Relaxed surfaces of SnPdTa6 (Pmma)

Miller indices refer to the conventional cell with roughly a = 4.8 Å, b = 4.7 Å, c = 12.7 Å. A slab's termination, or an adsorbate's site, needn't be the most stable one. Unless it was free, the lattice is the bulk crystal's, which may come from another functional.

A (001) slab (2 Pd, 2 Sn and 12 Ta atoms), relaxed in r2SCAN with the first 8 atoms held:
16
Lattice="4.6887 0 0 0 4.8247 0 0 0 26.086" pbc="T T F"
Ta 2.344 1.206 10.62
Ta 0 3.619 10.585
Ta 0 1.206 12.212
Ta 2.344 3.619 12.199
Ta 2.344 1.206 13.887
Ta 0 3.619 13.874
Ta 0 1.206 15.501
Ta 2.344 3.619 15.466
Sn 0 3.619 7.343
Pd 2.344 1.206 7.633
Ta 0 1.206 9.018
Ta 2.344 3.619 9.031
Ta 2.344 1.206 17.055
Ta 0 3.619 17.068
Pd 2.344 3.619 18.453
Sn 0 1.206 18.743
